Relaxed point defects in Mg3V2O8 (Cmce)

Each is one defect in a periodic cell, named by the atoms that it adds and removes. Nearby atoms may have rearranged, and its site needn't be the most stable one. Unless it was free, the lattice is the bulk crystal's, which may come from another functional.

O in place of one Mg atom (Mg17O49V12, charge -1, atomic moments summing to 0.9 μB), loosely relaxed in r2SCAN:
78
Lattice="6.0316 0 -8.2922 -3.0158 -5.7181 -8.2922 -3.0158 5.7181 -8.2922" pbc="T T T"
O 0.296 0.222 -23.581
O -0.495 -0.382 -22.719
O 1.377 1.285 -20.884
O 1.42 -1.4 -20.701
V 0.022 1.371 -19.837
O -2.988 -0.032 -18.715
O 0.027 -0.001 -18.684
O -0.048 -2.825 -18.56
Mg -1.569 -1.533 -18.581
Mg 1.52 -1.548 -18.621
V -2.878 1.437 -17.65
O 1.204 -4.261 -16.655
O -1.543 -1.333 -16.57
O 1.62 -1.337 -16.594
Mg 0.02 0.028 -16.625
O 1.638 1.346 -16.589
O -1.498 1.384 -16.622
O 1.227 4.322 -16.599
V -2.939 -1.374 -15.567
V 3.019 -1.403 -15.621
O 3.02 -2.891 -14.753
Mg 1.438 -4.164 -14.67
Mg -4.39 1.645 -14.653
O 0.013 2.866 -14.673
O 0.014 0.029 -14.569
O 3.019 -0.025 -14.49
O -2.976 0.079 -14.487
Mg 1.469 1.482 -14.532
Mg -1.475 1.553 -14.541
O -0.012 -2.829 -14.346
O 3.019 2.702 -14.276
O -2.941 2.92 -14.336
V 0.004 -1.37 -13.449
V 2.978 3.999 -13.188
O -1.625 -4.351 -12.464
O 1.649 -4.438 -12.543
O -1.387 -1.321 -12.464
O 1.399 -1.342 -12.477
Mg -3 0.026 -12.464
Mg 3.034 -0.012 -12.45
O -1.4 1.362 -12.458
O 1.377 1.344 -12.439
O -1.616 4.387 -12.414
O 1.553 4.241 -12.335
V -0.024 1.401 -11.452
O 3.059 -2.87 -10.678
O -3.012 -2.825 -10.564
O -0.058 2.853 -10.545
Mg -1.48 -1.565 -10.4
Mg 1.549 -1.523 -10.39
O -3.02 0.011 -10.422
O -0.024 -0.015 -10.357
O 2.994 -0.044 -10.439
O 0.079 -2.835 -10.3
Mg 4.557 -1.437 -10.298
Mg -1.545 4.3 -10.273
O -3.015 2.896 -10.144
V 2.909 1.415 -9.356
V -3.01 1.408 -9.294
O -1.166 -4.187 -8.368
O 1.549 -1.355 -8.319
O -1.631 -1.345 -8.321
Mg -0.006 -0.007 -8.317
O -1.63 1.341 -8.292
O 1.529 1.374 -8.334
O -1.249 4.338 -8.265
V 2.935 -1.386 -7.301
O 0.007 2.874 -6.372
O -0.003 0.032 -6.266
O 2.945 0.067 -6.202
Mg -1.456 1.487 -6.233
Mg 1.497 1.55 -6.244
V 0.026 -1.353 -5.121
O -1.376 -1.359 -4.158
Mg 2.981 0.024 -4.159
O -1.418 1.351 -4.172
V -0.006 1.414 -3.178
O -0.004 0.033 -2.154

O in place of one Mg atom (Mg17O49V12, charge -3, atomic moments summing to 0.9 μB), loosely relaxed in r2SCAN:
78
Lattice="6.0316 0 -8.2922 -3.0158 -5.7181 -8.2922 -3.0158 5.7181 -8.2922" pbc="T T T"
O 0.257 0.113 -22.834
V -0.135 -1.326 -21.734
O 1.206 -1.37 -20.762
O 1.364 1.447 -20.667
V 0.042 1.399 -19.683
Mg 1.609 -1.418 -18.774
O -2.96 -0.015 -18.651
Mg -1.412 -1.537 -18.575
O 0.082 -0.033 -18.562
O 0.135 -2.843 -18.392
V -2.959 1.406 -17.561
O 1.734 -1.363 -16.553
Mg 0.086 0.008 -16.557
O -1.565 1.343 -16.578
O 1.691 1.331 -16.556
O 1.433 4.359 -16.643
O 1.491 -4.357 -16.54
O -1.522 -1.354 -16.534
Mg -5.972 -0.022 -16.527
V -2.938 -1.352 -15.558
V 3.135 -1.359 -15.592
V 0.047 4.277 -15.583
O 0.04 2.757 -14.782
O 3.184 -2.808 -14.668
O -2.973 -2.817 -14.638
Mg 1.727 -4.157 -14.453
O -2.898 0.032 -14.543
O 0.102 -0.01 -14.534
O 3.07 0.052 -14.474
Mg 1.564 1.512 -14.485
Mg -1.441 1.444 -14.394
Mg -4.347 1.516 -14.387
O 2.981 2.914 -14.352
O 1.018 5.386 -14.398
O 0.122 -2.97 -14.304
O -2.867 2.9 -14.258
V 0.169 -1.451 -13.442
O -1.146 -1.434 -12.453
Mg 0.054 5.607 -12.465
O -1.598 -4.392 -12.407
O 1.664 -4.4 -12.386
O 1.564 -1.373 -12.443
Mg 3.142 -0.001 -12.441
O 1.554 1.336 -12.41
O -1.147 1.421 -12.39
O 1.606 4.276 -12.261
O -1.572 4.307 -12.23
V -2.977 -4.301 -11.415
V 0.167 1.4 -11.394
O -2.947 -2.796 -10.587
O 3.071 -2.826 -10.525
Mg 1.569 -1.533 -10.363
Mg 4.607 -1.535 -10.37
Mg -1.455 -1.434 -10.443
O 3.117 0.015 -10.395
O 0.126 2.829 -10.422
O -2.937 0.019 -10.293
O 0.099 -0.045 -10.308
Mg -1.405 4.141 -10.269
O 0.041 -2.851 -10.181
O -2.95 2.886 -10.141
V -2.944 1.4 -9.257
V 3.126 1.393 -9.243
O 1.688 -1.364 -8.36
O -1.316 -4.333 -8.267
O -1.535 -1.34 -8.322
Mg 0.09 -0.019 -8.262
O -1.539 1.378 -8.276
O 1.732 1.35 -8.253
O -1.32 4.393 -8.263
O -0.175 0.087 -6.255
Mg -1.505 1.637 -6.218
Mg 1.497 1.581 -6.181
O 2.031 -0.369 -6.081
V 0.203 -1.314 -5.128
O -1.223 -1.276 -4.151
O -1.349 1.407 -4.118
O 0.051 0.036 -1.99

O in place of one V atom (Mg18O49V11, charge +1, atomic moments summing to 1.7 μB), loosely relaxed in r2SCAN:
78
Lattice="6.0316 0 -8.2922 -3.0158 -5.7181 -8.2922 -3.0158 5.7181 -8.2922" pbc="T T T"
O -0.003 0.111 -22.848
V -0.004 -1.323 -21.743
O 1.408 -1.315 -20.784
O 1.382 1.382 -20.751
V 0.006 1.387 -19.742
Mg 1.527 -1.564 -18.78
Mg -1.503 -1.547 -18.658
O -3.011 -0.014 -18.691
O 0.03 -0.035 -18.619
O 0.04 -2.834 -18.428
V -3.045 1.389 -17.584
O 1.417 -4.385 -16.575
O 1.822 -1.755 -16.571
O -1.606 -1.309 -16.592
Mg -0.107 0.115 -16.606
O 1.623 1.191 -16.562
O -1.669 1.397 -16.579
O 1.376 4.363 -16.569
Mg 3.014 5.69 -16.581
O 3.015 -1.784 -15.883
V -2.995 -1.354 -15.599
O 3.014 -2.709 -14.796
O -0.032 2.897 -14.699
O 0.012 0.058 -14.579
Mg -4.486 1.548 -14.55
Mg 1.472 -4.178 -14.53
O -3.008 0.058 -14.49
Mg -1.523 1.579 -14.487
Mg 1.461 1.612 -14.504
O 3.011 2.943 -14.352
O 0.026 -2.823 -14.332
O 3.013 0.395 -14.254
O -3.033 2.891 -14.325
V 0.039 -1.345 -13.46
O -1.374 -1.311 -12.499
Mg -3.012 0.038 -12.459
O -1.607 -4.374 -12.431
O 1.64 -4.347 -12.449
O 1.399 -1.317 -12.431
O -1.408 1.368 -12.418
O 1.356 1.384 -12.381
O -1.657 4.377 -12.439
O 1.638 4.395 -12.44
Mg -0.008 5.713 -12.435
Mg 3.019 0.021 -12.346
V -0.029 1.384 -11.411
O -2.997 -2.882 -10.574
O 3.005 -2.876 -10.54
Mg -1.511 -1.55 -10.492
O -0.009 2.849 -10.515
Mg 1.494 -1.547 -10.354
O -3.019 -0.096 -10.404
O 3.013 -0.02 -10.356
Mg -1.527 4.148 -10.361
Mg 4.536 -1.582 -10.349
O -0.034 -0.049 -10.294
O -0.038 -2.839 -10.147
O -3.017 2.775 -10.095
V -3.018 1.277 -9.252
V 3.045 1.398 -9.268
O -1.419 -4.385 -8.302
O -1.828 -1.757 -8.273
O 1.607 -1.315 -8.288
Mg 0.106 0.106 -8.289
O -1.629 1.186 -8.265
O 1.668 1.398 -8.268
O -1.375 4.37 -8.284
V 2.997 -1.357 -7.298
O 0.033 2.896 -6.418
O -0.004 0.046 -6.266
O 3.013 0.046 -6.179
Mg -1.463 1.611 -6.214
Mg 1.525 1.578 -6.182
V -0.032 -1.359 -5.142
O -1.407 -1.335 -4.132
O -1.364 1.373 -4.11
V 0.024 1.351 -3.14
O 0 -0.066 -2.026

O in place of one V atom (Mg18O49V11, charge -1), loosely relaxed in r2SCAN:
78
Lattice="6.0316 0 -8.2922 -3.0158 -5.7181 -8.2922 -3.0158 5.7181 -8.2922" pbc="T T T"
O 0 0.172 -22.861
V 0.001 -1.251 -21.729
O 1.383 1.387 -20.753
O 1.404 -1.301 -20.746
V 0.008 1.39 -19.737
Mg 1.542 -1.594 -18.706
Mg -1.511 -1.534 -18.661
O -2.995 -0.031 -18.707
O 0.015 -0.023 -18.624
O -0.013 -2.865 -18.477
V -2.973 1.364 -17.578
O 1.594 -1.623 -16.687
O 1.361 -4.422 -16.628
O -1.616 -1.351 -16.574
O -1.595 1.327 -16.585
O 1.62 1.291 -16.571
O 1.388 4.358 -16.58
Mg 0.116 -0.1 -16.541
O 3.053 -1.577 -15.805
V -3.009 -1.38 -15.587
O 3.026 -2.754 -14.969
O 0.014 2.88 -14.685
Mg 1.491 -4.078 -14.599
Mg -4.499 1.614 -14.582
O -3.014 0.037 -14.483
O -0.009 0.041 -14.528
Mg -1.483 1.538 -14.506
Mg 1.559 1.568 -14.464
O 3.011 3.073 -14.376
O -0.022 -2.832 -14.325
O 3.01 0.391 -14.253
O -2.99 2.879 -14.337
V 0.014 -1.362 -13.429
Mg 0.018 -5.702 -12.453
O 1.652 -4.333 -12.462
Mg 3.016 -0.014 -12.453
O -1.576 -4.376 -12.446
O 1.375 -1.35 -12.41
O -1.385 -1.321 -12.448
Mg -3.025 0.032 -12.443
O -1.432 1.364 -12.416
O -1.635 4.382 -12.443
O 1.625 4.418 -12.437
O 1.3 1.382 -12.328
V -0.072 1.378 -11.375
O -2.978 -2.896 -10.564
O 3.009 -2.865 -10.546
O -0.026 2.86 -10.5
Mg -1.528 -1.565 -10.392
Mg 4.536 -1.567 -10.354
Mg 1.498 -1.531 -10.351
O -3.018 -0.069 -10.4
O 3.001 -0.042 -10.408
Mg -1.526 4.159 -10.359
O -0.052 -0.069 -10.265
O 0.002 -2.854 -10.132
O -3.019 2.798 -10.128
V 2.989 1.371 -9.307
V -3.022 1.311 -9.25
O -1.347 -4.422 -8.314
O -1.817 -1.622 -8.286
O 1.619 -1.345 -8.272
O -1.625 1.275 -8.279
O 1.616 1.342 -8.297
O -1.382 4.364 -8.283
Mg -3.011 5.711 -8.289
Mg -0.028 -0.002 -8.248
V 3.019 -1.379 -7.293
O -0.012 2.868 -6.406
O 0.013 0.03 -6.246
O 3.029 0.041 -6.197
Mg 1.497 1.548 -6.212
Mg -1.569 1.569 -6.18
V -0.011 -1.374 -5.141
O -1.376 -1.363 -4.125
O -1.32 1.375 -4.074
V 0.063 1.348 -3.132
O 0.016 -0.075 -2.013

O in place of one V atom (Mg18O49V11, charge -3), loosely relaxed in r2SCAN:
78
Lattice="6.0316 0 -8.2922 -3.0158 -5.7181 -8.2922 -3.0158 5.7181 -8.2922" pbc="T T T"
O 0.049 0.149 -22.846
V -0.004 -1.271 -21.751
O 1.413 -1.316 -20.777
O 1.418 1.383 -20.738
V 0.022 1.42 -19.755
Mg 1.418 -1.691 -18.773
Mg -1.495 -1.621 -18.743
O -2.964 -0.034 -18.735
O -0.03 -0.018 -18.69
V -2.892 1.352 -17.6
O 0.556 -2.115 -16.993
O 1.48 -4.461 -16.592
O -1.843 -1.304 -16.638
Mg -0.038 -0.227 -16.575
O 1.564 1.11 -16.554
O -1.528 1.318 -16.572
O 1.424 4.332 -16.544
V -3.134 -1.369 -15.57
O 3.21 -2.76 -14.938
O 0.021 2.888 -14.689
Mg 1.616 -3.978 -14.626
Mg -4.439 1.631 -14.582
O -3.029 0.045 -14.46
O -0.047 0.001 -14.54
Mg -1.462 1.532 -14.488
Mg 1.533 1.519 -14.499
O 3.004 3.06 -14.411
O 0.024 -2.832 -14.256
O -2.923 2.879 -14.29
O 3.002 0.428 -14.097
V 0.017 -1.357 -13.372
Mg 0.049 -5.661 -12.465
O 1.687 -4.298 -12.506
O 1.595 4.433 -12.494
O -1.505 -4.32 -12.415
O -1.39 -1.329 -12.385
O 1.361 -1.289 -12.365
Mg -3.04 -0.012 -12.41
O -1.523 1.355 -12.371
O 1.144 1.413 -12.407
O -1.599 4.419 -12.423
Mg 2.997 0.358 -12.229
V -2.886 -4.353 -11.396
V -0.139 1.378 -11.355
O 2.908 2.611 -10.767
O -2.982 -2.895 -10.497
O 3.026 -2.857 -10.536
O -0.079 2.865 -10.486
Mg -1.56 4.151 -10.351
Mg -1.483 -1.609 -10.29
Mg 4.482 -1.452 -10.328
Mg 1.589 -1.407 -10.309
O -3.07 -0.147 -10.345
O 3.057 0.009 -10.313
O 0.116 -2.884 -10.177
O -0.052 -0.041 -10.245
O -3.086 2.759 -10.085
V -3.073 1.253 -9.227
V 3.113 1.864 -9.155
Mg -3.005 -5.698 -8.284
O -1.266 -4.463 -8.338
O -1.388 -1.654 -8.267
O -1.674 1.238 -8.259
O 1.669 1.502 -8.285
O -1.509 4.326 -8.266
O 1.635 -1.302 -8.243
Mg -0.047 -0.055 -8.21
O -2.744 -1.758 -7.727
V 3.044 -1.347 -7.285
O -0.027 2.87 -6.401
O 0.059 0.078 -6.218
O 3.051 0.069 -6.195
Mg -1.558 1.53 -6.172
Mg 1.528 1.578 -6.22
V 0.02 -1.353 -5.127
O -1.306 -1.332 -4.098
O -1.198 1.419 -4.102
O 0.064 -0.071 -2.01

O in place of one V atom (Mg18O49V11, charge -2, atomic moments summing to 0.9 μB), loosely relaxed in r2SCAN:
78
Lattice="6.0316 0 -8.2922 -3.0158 -5.7181 -8.2922 -3.0158 5.7181 -8.2922" pbc="T T T"
O 0.044 0.139 -22.85
V -0.006 -1.292 -21.757
O 1.407 -1.317 -20.785
O 1.414 1.374 -20.743
V 0.017 1.411 -19.755
Mg 1.4 -1.671 -18.784
Mg -1.508 -1.603 -18.745
O -2.981 -0.015 -18.728
O -0.033 -0.023 -18.69
V -2.93 1.368 -17.592
O 0.648 -2.093 -16.969
O 1.503 -4.452 -16.574
O -1.818 -1.32 -16.646
Mg -0.036 -0.23 -16.586
Mg -6.025 0 -16.586
O 1.583 1.1 -16.561
O -1.559 1.316 -16.584
O 1.42 4.326 -16.549
V -3.116 -1.377 -15.583
O 3.202 -2.747 -14.907
O 0.015 2.882 -14.708
Mg 1.562 -4.067 -14.594
O -0.036 -0.002 -14.552
Mg -4.428 1.574 -14.554
O -3.019 0.034 -14.467
Mg -1.467 1.531 -14.506
Mg 1.522 1.507 -14.521
O 3.002 3.012 -14.385
O 0.032 -2.838 -14.255
O -2.946 2.873 -14.309
O 3.015 0.37 -14.151
V 0.02 -1.359 -13.382
Mg 0.033 -5.67 -12.459
O 1.673 -4.306 -12.496
O 1.601 4.434 -12.498
O -1.532 -4.328 -12.41
O -1.387 -1.33 -12.396
O 1.367 -1.297 -12.377
Mg -3.03 -0.013 -12.419
O -1.498 1.351 -12.389
O 1.185 1.399 -12.431
O -1.597 4.407 -12.435
Mg 2.999 0.324 -12.242
V -2.914 -4.347 -11.398
V -0.114 1.381 -11.385
O 2.899 2.639 -10.733
O -2.993 -2.887 -10.492
O 3.02 -2.866 -10.54
O -0.073 2.865 -10.516
Mg -1.561 4.15 -10.363
Mg -1.5 -1.574 -10.318
Mg 4.475 -1.461 -10.34
Mg 1.588 -1.417 -10.318
O -3.058 -0.148 -10.347
O -0.055 -0.033 -10.255
O 3.062 0.01 -10.323
O 0.065 -2.84 -10.128
O -3.082 2.757 -10.09
V -3.057 1.258 -9.236
V 3.138 1.895 -9.141
O -1.298 -4.444 -8.316
O 1.629 -1.289 -8.255
Mg 0.084 0.093 -8.255
O -1.654 1.225 -8.266
O 1.693 1.525 -8.267
O -1.495 4.33 -8.275
O -1.51 -1.653 -8.153
O -2.713 -1.659 -7.48
V 3.039 -1.349 -7.293
O -0.025 2.866 -6.409
O 0.052 0.072 -6.247
O 3.049 0.067 -6.193
Mg -1.538 1.524 -6.186
Mg 1.529 1.588 -6.195
V 0.027 -1.357 -5.143
O -1.308 -1.341 -4.127
O -1.231 1.409 -4.111
O 0.055 -0.068 -2.025

Mg in place of one O atom (Mg19O47V12, charge +2), relaxed in r2SCAN:
78
Lattice="6.0316 0 -8.2922 -3.0158 -5.7181 -8.2922 -3.0158 5.7181 -8.2922" pbc="T T T"
O -0.019 0.042 -22.858
V -0.023 -1.36 -21.731
O 1.393 1.349 -20.756
O 1.364 -1.327 -20.744
V 0.02 1.369 -19.773
Mg -1.553 -1.593 -18.712
Mg 1.539 -1.531 -18.686
O -3.001 -0.024 -18.681
O 0.036 0.047 -18.576
O 0.009 -2.803 -18.4
V -2.929 1.363 -17.577
Mg 0.332 2.319 -16.96
O 1.381 -4.407 -16.58
O -1.769 -1.443 -16.638
O 1.698 -1.23 -16.612
O -1.428 1.316 -16.624
O 1.293 4.295 -16.646
Mg -0.119 -0.458 -16.463
V -3.118 -1.4 -15.593
V 3.068 -1.343 -15.585
O 0.065 2.799 -14.917
O 3.031 -2.826 -14.729
Mg 1.526 -4.13 -14.515
O -3.013 0.027 -14.508
O 0.026 0.03 -14.539
O 3.005 0.069 -14.471
Mg -1.5 1.515 -14.513
Mg -4.503 1.571 -14.529
O 0.009 -2.806 -14.375
O -2.968 2.877 -14.353
Mg 1.508 1.515 -14.311
O 2.971 2.879 -14.309
V 0.023 -1.386 -13.411
Mg -2.996 -0.046 -12.479
O -1.378 1.324 -12.461
O -1.618 4.386 -12.451
Mg -0.018 -5.667 -12.406
O -1.614 -4.336 -12.43
O 1.642 -4.345 -12.437
O -1.361 -1.378 -12.432
O 1.426 -1.357 -12.446
Mg 3.04 0.01 -12.437
O 1.601 4.405 -12.444
O 1.395 1.341 -12.341
V -0.037 1.362 -11.41
O -3.01 -2.879 -10.531
O 3.039 -2.847 -10.515
Mg 4.562 -1.444 -10.484
O -2.991 -0.074 -10.465
O -0.059 2.834 -10.539
Mg -1.493 -1.578 -10.354
Mg 1.499 -1.478 -10.411
O 3.021 -0.01 -10.407
Mg -1.538 4.173 -10.362
O -0.013 -0.052 -10.306
O 0.061 -2.894 -10.16
O -3.087 2.851 -10.183
V -2.925 1.348 -9.396
V 3.018 1.398 -9.288
Mg -3.021 -5.705 -8.305
O -1.286 -4.392 -8.301
O 1.655 -1.351 -8.277
O -1.58 -1.35 -8.275
Mg -0.013 0.034 -8.282
O -1.663 1.344 -8.262
O 1.643 1.333 -8.287
O -1.49 4.349 -8.278
V 2.997 -1.257 -7.243
O -0.05 2.883 -6.377
O 0.022 0.043 -6.256
Mg -1.534 1.561 -6.206
Mg 1.486 1.601 -6.201
O 3.021 0.104 -6.133
V 0.02 -1.373 -5.164
O -1.396 -1.341 -4.205
O -1.384 1.359 -4.133
V 0.01 1.392 -3.154
O 0.012 -0.024 -2.039

Mg in place of one O atom (Mg19O47V12, charge +4), loosely relaxed in r2SCAN:
78
Lattice="6.0316 0 -8.2922 -3.0158 -5.7181 -8.2922 -3.0158 5.7181 -8.2922" pbc="T T T"
O 1.386 1.24 -20.847
O 1.42 -1.546 -20.556
V 0 1.283 -19.865
O 0.035 -2.879 -18.66
O -3.037 0.009 -18.68
O 0 -0.021 -18.641
Mg -1.575 -1.473 -18.541
Mg 1.583 -1.441 -18.483
V -3.008 1.426 -17.572
O 1.409 -4.321 -16.612
Mg -0.047 0.077 -16.591
O -1.616 1.438 -16.594
O 1.633 1.373 -16.6
O -1.723 -1.274 -16.545
O 1.58 -1.345 -16.5
O 1.449 4.485 -16.48
V 3.029 -1.388 -15.598
V -3.135 -1.284 -15.572
O 3.047 -2.887 -14.715
O 0.132 2.984 -14.734
Mg 1.361 -3.865 -14.587
O -0.03 0.116 -14.556
O 3.049 0.015 -14.501
O -3.07 0.115 -14.462
Mg 1.53 1.418 -14.546
Mg -1.441 1.616 -14.501
Mg -4.336 1.785 -14.536
O -0.157 -2.741 -14.384
O -2.849 3.008 -14.367
Mg 1.767 4.348 -14.21
O 2.993 2.828 -14.143
V -0.091 -1.297 -13.456
O 1.687 -4.585 -12.69
O -1.724 -4.269 -12.508
O 1.333 -1.327 -12.515
Mg 3.019 -0.136 -12.498
O -1.547 4.456 -12.45
Mg -0.105 -5.529 -12.383
O -1.448 -1.311 -12.443
Mg -3.009 0.019 -12.438
O -1.283 1.379 -12.44
O 1.58 1.427 -12.387
O 4.424 1.485 -12.415
V 3.161 3.096 -12.377
O 1.757 4.144 -12.278
V 0.077 1.407 -11.434
O 2.989 -2.921 -10.757
O -3.023 -2.902 -10.497
Mg 1.465 -1.602 -10.479
O 0.02 2.83 -10.499
Mg 4.528 -1.621 -10.442
Mg -1.503 -1.526 -10.393
O 3.058 -0.066 -10.383
O -3.005 -0.014 -10.404
O 0.031 -0.019 -10.374
Mg -1.498 4.156 -10.378
O -0.029 -2.891 -10.257
O -3.011 2.865 -10.212
V -3.012 1.405 -9.308
V 3.052 1.352 -9.347
Mg -2.962 -5.47 -8.578
O 1.538 -1.382 -8.424
O -1.386 -4.28 -8.268
O -1.646 -1.34 -8.319
Mg -0.036 0.017 -8.349
O 1.703 1.333 -8.34
O -1.614 1.374 -8.336
O -1.548 4.511 -8.242
V 2.9 -1.344 -7.449
O -0.131 2.959 -6.411
O 0.043 0.12 -6.296
Mg -1.534 1.535 -6.32
Mg 1.385 1.692 -6.282
O 3.163 -0.037 -6.208
V 0.09 -1.272 -5.155
O -1.325 -1.299 -4.2
V -0.065 1.455 -3.206
O -0.023 0.017 -2.195

Mg in place of one O atom (Mg19O47V12, charge +3, atomic moments summing to 0.9 μB), loosely relaxed in r2SCAN:
78
Lattice="6.0316 0 -8.2922 -3.0158 -5.7181 -8.2922 -3.0158 5.7181 -8.2922" pbc="T T T"
O 1.375 1.256 -20.856
O 1.457 -1.518 -20.537
V -0.005 1.308 -19.856
O -3.051 0.017 -18.671
O 0.015 -2.858 -18.606
Mg -1.572 -1.468 -18.597
O -0.001 0.006 -18.633
Mg 1.584 -1.446 -18.497
V -3.011 1.43 -17.574
O 1.413 -4.314 -16.602
O -1.724 -1.272 -16.569
Mg -0.051 0.071 -16.596
O -1.622 1.432 -16.592
O 1.628 1.361 -16.604
O 1.584 -1.343 -16.509
O 1.432 4.485 -16.509
V 3.03 -1.395 -15.602
V -3.126 -1.292 -15.586
O 0.104 2.986 -14.759
O 3.044 -2.9 -14.726
Mg 1.358 -3.877 -14.57
O -0.026 0.118 -14.559
O 3.047 -0.007 -14.499
O -3.064 0.106 -14.472
Mg 1.543 1.429 -14.546
Mg -1.448 1.609 -14.498
Mg -4.342 1.772 -14.532
O -0.153 -2.731 -14.395
O -2.861 3.001 -14.374
O 2.966 2.802 -14.194
Mg 1.768 4.277 -14.205
V -0.085 -1.294 -13.457
O 1.66 -4.482 -12.642
O -1.672 -4.315 -12.495
O 1.34 -1.322 -12.517
Mg 3.029 -0.107 -12.491
Mg -0.011 -5.651 -12.394
O -1.443 -1.313 -12.444
Mg -3.061 -0.034 -12.447
O -1.297 1.374 -12.443
O 1.559 1.42 -12.379
O 4.484 1.472 -12.435
V 3.191 3.102 -12.353
O -1.561 4.432 -12.449
O 1.668 4.219 -12.305
V 0.064 1.413 -11.435
O 3.003 -2.898 -10.734
O -3 -2.912 -10.496
Mg 1.473 -1.584 -10.478
O -0.001 2.826 -10.485
Mg 4.531 -1.597 -10.435
Mg -1.497 -1.522 -10.391
O -3 -0.011 -10.4
O 0.025 -0.018 -10.373
O 3.053 -0.047 -10.391
Mg -1.508 4.161 -10.371
O -0.02 -2.879 -10.248
O -3.019 2.866 -10.207
V -3.015 1.405 -9.305
V 3.051 1.371 -9.337
Mg -2.966 -5.465 -8.574
O 1.526 -1.377 -8.423
O -1.389 -4.281 -8.266
O -1.641 -1.338 -8.318
Mg -0.034 0.035 -8.346
O 1.704 1.32 -8.316
O -1.619 1.373 -8.332
O -1.544 4.508 -8.248
V 2.896 -1.332 -7.456
O -0.1 2.95 -6.429
O 0.04 0.114 -6.292
Mg -1.554 1.574 -6.31
Mg 1.405 1.666 -6.255
O 3.178 -0.03 -6.213
V 0.081 -1.281 -5.157
O -1.335 -1.307 -4.201
V -0.033 1.445 -3.212
O -0.025 0.001 -2.188

Mg in place of one O atom (Mg19O47V12, charge +1, atomic moments summing to 1 μB), loosely relaxed in r2SCAN:
78
Lattice="6.0316 0 -8.2922 -3.0158 -5.7181 -8.2922 -3.0158 5.7181 -8.2922" pbc="T T T"
O -0.008 0.04 -22.847
V -0.02 -1.366 -21.73
O 1.397 1.341 -20.761
O 1.372 -1.33 -20.745
V 0.033 1.361 -19.759
Mg -1.543 -1.591 -18.701
Mg 1.533 -1.53 -18.685
O -3.001 -0.039 -18.68
O 0.031 0.018 -18.583
O 0.008 -2.816 -18.402
V -2.942 1.362 -17.582
Mg 0.33 2.441 -16.909
O 1.314 4.267 -16.671
O 1.386 -4.403 -16.581
O -1.738 -1.436 -16.628
O 1.692 -1.236 -16.61
O -1.439 1.325 -16.645
Mg 2.936 5.629 -16.577
Mg -0.104 -0.394 -16.484
V -3.094 -1.404 -15.589
V 3.062 -1.345 -15.586
O 0.064 2.792 -14.919
O 3.027 -2.827 -14.722
Mg 1.52 -4.133 -14.504
O -3.002 0.028 -14.513
O 0.026 0.034 -14.543
O 3 0.068 -14.472
Mg -4.512 1.555 -14.543
Mg -1.476 1.561 -14.524
O 0.014 -2.784 -14.373
Mg 1.496 1.558 -14.328
O -2.991 2.87 -14.338
O 2.999 2.872 -14.3
V 0.024 -1.369 -13.413
Mg -2.996 -0.032 -12.482
O -1.382 1.332 -12.463
Mg -0.006 -5.662 -12.401
O -1.62 -4.332 -12.412
O 1.654 -4.337 -12.417
O -1.367 -1.37 -12.439
O 1.427 -1.354 -12.443
Mg 3.035 0.013 -12.441
O 1.39 1.341 -12.352
O -1.617 4.383 -12.446
O 1.615 4.4 -12.431
V -0.039 1.367 -11.415
O -3.02 -2.879 -10.528
O 3.046 -2.859 -10.519
O -2.994 -0.089 -10.474
O -0.047 2.836 -10.536
Mg -1.502 -1.578 -10.363
Mg 1.494 -1.497 -10.408
Mg 4.557 -1.445 -10.442
O 3.018 0.003 -10.423
Mg -1.532 4.175 -10.362
O -0.022 -0.049 -10.323
O 0.032 -2.911 -10.192
O -3.063 2.849 -10.213
V -2.904 1.347 -9.415
V 3.022 1.384 -9.283
O 1.595 -1.401 -8.363
O -1.299 -4.409 -8.307
O -1.588 -1.366 -8.28
Mg 0.008 -0.01 -8.287
O -1.653 1.32 -8.258
O 1.651 1.311 -8.274
O -1.466 4.341 -8.274
V 2.904 -1.169 -7.242
O -0.031 2.875 -6.377
O 0.027 0.03 -6.252
Mg -1.522 1.548 -6.218
Mg 1.508 1.592 -6.187
O 3.038 0.187 -6.07
V 0.018 -1.379 -5.151
O -1.393 -1.337 -4.184
O -1.384 1.355 -4.14
V 0.001 1.389 -3.145
O 0.017 -0.023 -2.034
